Relaxed structures from a DFT study of a C dangling bond (backed by three Si) near the interface of SiO2 on the polar faces of 4H-SiC

They can include metastable forms and reference structures, such as a clean host or a free molecule. Learned potentials proposed many of the starting structures, and made any amorphous part.

A reaction's end (C91H10O63Si120), relaxed in HSE06:
284
Lattice="11.0972 0 0 -0.4268 11.089 0 -0.8096 0.6209 25.9901" pbc="T T T"
C 4.057 4.631 0.516
C 3.166 7.622 0.641
C 7.964 1.046 0.747
C 4.936 1.632 0.667
C 0.969 5.298 0.737
C 6.153 6.861 0.716
C 8.271 9.03 0.715
C 10.849 0.112 0.787
C 1.887 2.379 0.778
C 10.014 3.05 0.807
C 7.032 3.889 0.793
C 9.184 6.066 0.818
C 0.181 8.288 0.82
C 5.305 9.816 0.796
C 2.318 10.558 0.784
Si 3.627 2.895 1.248
Si 2.75 5.849 1.184
Si 5.734 5.127 1.306
Si 4.874 8.084 1.345
Si 7.034 10.325 1.286
Si 1.459 0.66 1.4
Si 6.598 2.175 1.367
Si 0.607 3.577 1.401
Si 8.737 4.318 1.404
Si -0.227 6.582 1.45
Si 7.852 7.32 1.36
Si 1.894 8.816 1.36
Si 9.98 9.498 1.392
Si 4.035 11.041 1.379
Si 9.632 1.364 1.516
C 2.75 5.84 3.134
C 3.621 2.896 3.174
C 5.727 5.109 3.205
C 7.875 7.317 3.242
C 4.877 8.07 3.227
C 1.905 8.802 3.245
C 7.034 10.311 3.202
C 1.468 0.666 3.276
C 9.602 1.386 3.347
C 6.595 2.15 3.25
C 0.619 3.607 3.276
C 8.735 4.355 3.274
C -0.222 6.569 3.301
C 9.999 9.519 3.271
C 4.036 11.034 3.255
Si 2.342 4.123 3.831
Si 4.447 6.339 3.831
Si 6.591 8.57 3.843
Si 6.172 0.427 3.872
Si 3.185 1.177 3.867
Si 0.211 1.893 3.932
Si 8.298 2.632 3.901
Si 5.309 3.385 3.852
Si 10.445 4.842 3.901
Si 7.437 5.593 3.862
Si 1.497 7.069 3.86
Si 9.581 7.801 3.897
Si 3.607 9.305 3.875
Si 0.618 10.023 3.89
Si 8.725 10.748 3.909
C 2.344 4.123 5.74
C 4.453 6.341 5.733
C 6.59 8.564 5.74
C 6.17 0.415 5.761
C 3.185 1.171 5.767
C 0.201 1.895 5.803
C 8.297 2.63 5.778
C 5.313 3.379 5.75
C 10.443 4.847 5.777
C 7.442 5.594 5.751
C 1.494 7.071 5.753
C 9.585 7.805 5.777
C 3.608 9.302 5.766
C 0.621 10.027 5.782
C 8.724 10.752 5.787
Si 1.482 0.666 6.409
Si 9.579 1.393 6.391
Si 6.586 2.136 6.383
Si 3.613 2.891 6.392
Si 0.641 3.627 6.386
Si 8.728 4.36 6.378
Si 5.729 5.11 6.364
Si 2.763 5.842 6.387
Si -0.215 6.576 6.375
Si 7.864 7.326 6.366
Si 4.885 8.065 6.375
Si 1.908 8.796 6.394
Si 10.011 9.529 6.404
Si 7.015 10.275 6.401
Si 4.037 11.024 6.396
C 5.727 5.112 8.246
C -0.211 6.581 8.249
C 7.862 7.333 8.24
C 1.48 0.669 8.296
C 9.577 1.39 8.261
C 6.581 2.126 8.263
C 3.615 2.885 8.288
C 0.646 3.628 8.261
C 8.732 4.357 8.253
C 2.76 5.841 8.283
C 4.887 8.064 8.268
C 1.908 8.796 8.283
C 10.012 9.534 8.286
C 7.015 10.279 8.29
C 4.035 11.021 8.29
Si 6.992 3.857 8.837
Si 9.164 6.115 8.827
Si 7.875 0.917 8.919
Si 4.883 1.651 8.943
Si 1.911 2.401 8.927
Si 10.041 3.105 8.851
Si 4.035 4.608 8.92
Si 1.054 5.346 8.913
Si 6.165 6.831 8.89
Si 3.19 7.565 8.919
Si 0.199 8.3 8.904
Si 8.297 9.046 8.906
Si 5.309 9.784 8.925
Si 2.333 10.522 8.919
Si -0.663 11.266 8.911
C 10.053 3.093 10.71
C 6.984 3.847 10.685
C 9.163 6.121 10.673
C 7.879 0.922 10.826
C 1.909 2.409 10.83
C 4.039 4.608 10.824
C 1.053 5.342 10.82
C 6.166 6.83 10.785
C 3.194 7.567 10.822
C 0.195 8.294 10.792
C 8.296 9.045 10.798
C 5.31 9.784 10.827
C 2.328 10.524 10.805
C -0.668 11.274 10.8
C 4.88 1.65 10.869
Si 8.733 4.354 11.091
Si 1.472 0.675 11.408
Si 5.772 5.092 11.388
Si -0.257 6.56 11.397
Si 7.883 7.298 11.388
Si 1.898 8.799 11.419
Si 10.014 9.542 11.395
Si 7.02 10.28 11.441
Si 9.588 1.425 11.454
Si 6.606 2.164 11.451
Si 3.602 2.901 11.501
Si 0.604 3.621 11.457
Si 2.765 5.843 11.453
Si 4.902 8.06 11.464
Si 4.023 10.998 11.481
C 8.74 4.337 12.814
C 1.476 0.677 13.264
C 5.819 5.08 13.266
C -0.284 6.53 13.295
C 7.901 7.267 13.281
C 1.879 8.795 13.291
C 10.017 9.556 13.262
C 7.02 10.28 13.329
C 9.583 1.452 13.428
C 6.622 2.177 13.379
C 0.564 3.624 13.407
C 2.785 5.858 13.356
C 4.92 8.054 13.404
C 4.02 10.98 13.402
C 3.583 2.921 13.46
Si 10.194 4.791 13.842
Si 7.639 5.434 13.789
Si 9.597 7.812 13.843
Si 8.357 2.88 13.872
Si 4.557 6.297 13.918
Si 1.422 7.07 13.892
Si 0.618 10.044 13.881
Si 8.73 10.774 13.927
Si 6.17 0.431 13.966
Si 3.161 1.146 13.96
Si 0.224 1.872 13.991
Si 5.35 3.413 13.956
Si 2.246 4.195 14.037
Si 6.665 8.525 13.959
Si 3.557 9.215 14.03
C 8.72 4.405 15.13
H 1.26 7.142 15.339
O 4.797 6.159 15.546
O 9.541 7.941 15.472
O 0.669 10.212 15.524
O 6.059 0.454 15.581
O 2.949 1.027 15.59
O 5.516 3.626 15.585
O 6.995 8.56 15.589
O 3.33 8.944 15.647
O 8.738 10.511 15.557
O 0.424 1.655 15.651
O 1.988 4.484 15.651
Si 8.491 9.001 16.122
Si 1.525 0.541 16.214
H 8.703 4.446 16.215
Si 5.185 4.91 16.511
Si 6.21 0.76 17.145
H 10.386 1.764 17.081
Si 2.402 5.138 17.081
O 2.454 6.75 17.07
Si 3.073 8.249 17.103
O 7.437 1.788 17.33
O 3.876 4.564 17.391
O 6.263 5.274 17.649
O 4.874 1.467 17.745
O 8.758 8.945 17.688
O 4.522 8.204 17.802
O 1.217 11.487 17.814
O 10.004 1.551 17.941
O 6.062 10.416 17.858
O 2.057 9.084 18.045
O 1.506 4.61 18.317
Si 8.598 2.162 18.388
O 8.706 3.782 18.523
Si 5.577 9.079 18.637
O 8.938 6.478 18.709
Si 8.388 7.987 18.93
Si 1.472 10.308 18.924
O 6.778 8.076 19.028
Si 4.53 2.225 19.14
Si 5.856 5.044 19.241
O 2.967 2.611 19.271
O 5.456 3.494 19.415
Si 8.673 5.078 19.493
Si 1.87 3.729 19.639
H 4.807 5.948 19.701
O 0.069 10.019 19.659
O 8.169 1.459 19.781
O 4.888 9.567 19.998
O 7.195 5.238 20.129
O 2.524 10.637 20.131
O 0.496 3.052 20.153
O 4.939 1.174 20.286
O 9.047 8.591 20.258
O 9.748 4.864 20.671
Si 4.062 10.768 20.664
Si 10.088 9.687 20.816
O 2.43 4.66 20.87
Si 8.67 1.162 21.28
Si -0.529 3.609 21.286
O 9.233 10.968 21.31
H 1.578 1.005 21.582
O 9.545 2.455 21.733
O 1.056 6.696 21.768
O -0.244 9.009 22.073
O 7.345 0.941 22.207
H 1.153 1.056 22.188
Si 1.654 5.243 22.174
O 4.513 10.688 22.219
O 0.411 4.215 22.479
Si 0.196 7.633 22.768
Si 5.622 11.529 23.067
O 9.976 6.789 23.228
O 2.534 5.486 23.511
O 5.221 1.565 23.851
O 8.835 4.459 24.132
O 1.149 7.921 24.05
O 4.123 3.698 24.25
O 9.759 2.03 24.344
O 5.071 5.995 24.328
O 3.933 8.186 24.29
O 6.674 8.246 24.308
O 6.165 10.649 24.295
O 2.627 1.584 24.408
O 2.38 10.118 24.36
O 8.71 10.379 24.364
O -0.001 11.246 24.374
Si 9.594 5.875 24.497
Si 3.677 5.171 24.619
Si 4.083 2.202 24.773
Si 5.314 7.515 24.84
Si 2.438 8.563 24.783
Si 7.312 9.675 24.851
Si 1.501 11.322 24.936
Si 9.629 11.629 24.918
Si 8.799 3.12 25.074
O -0.096 5.666 25.316
O 7.449 2.142 25.362
O 8.556 6.761 25.377
H 0.995 3.007 25.674
H 6.252 4.495 25.689
H -0.647 8.864 25.716
H 4.466 10.449 25.693
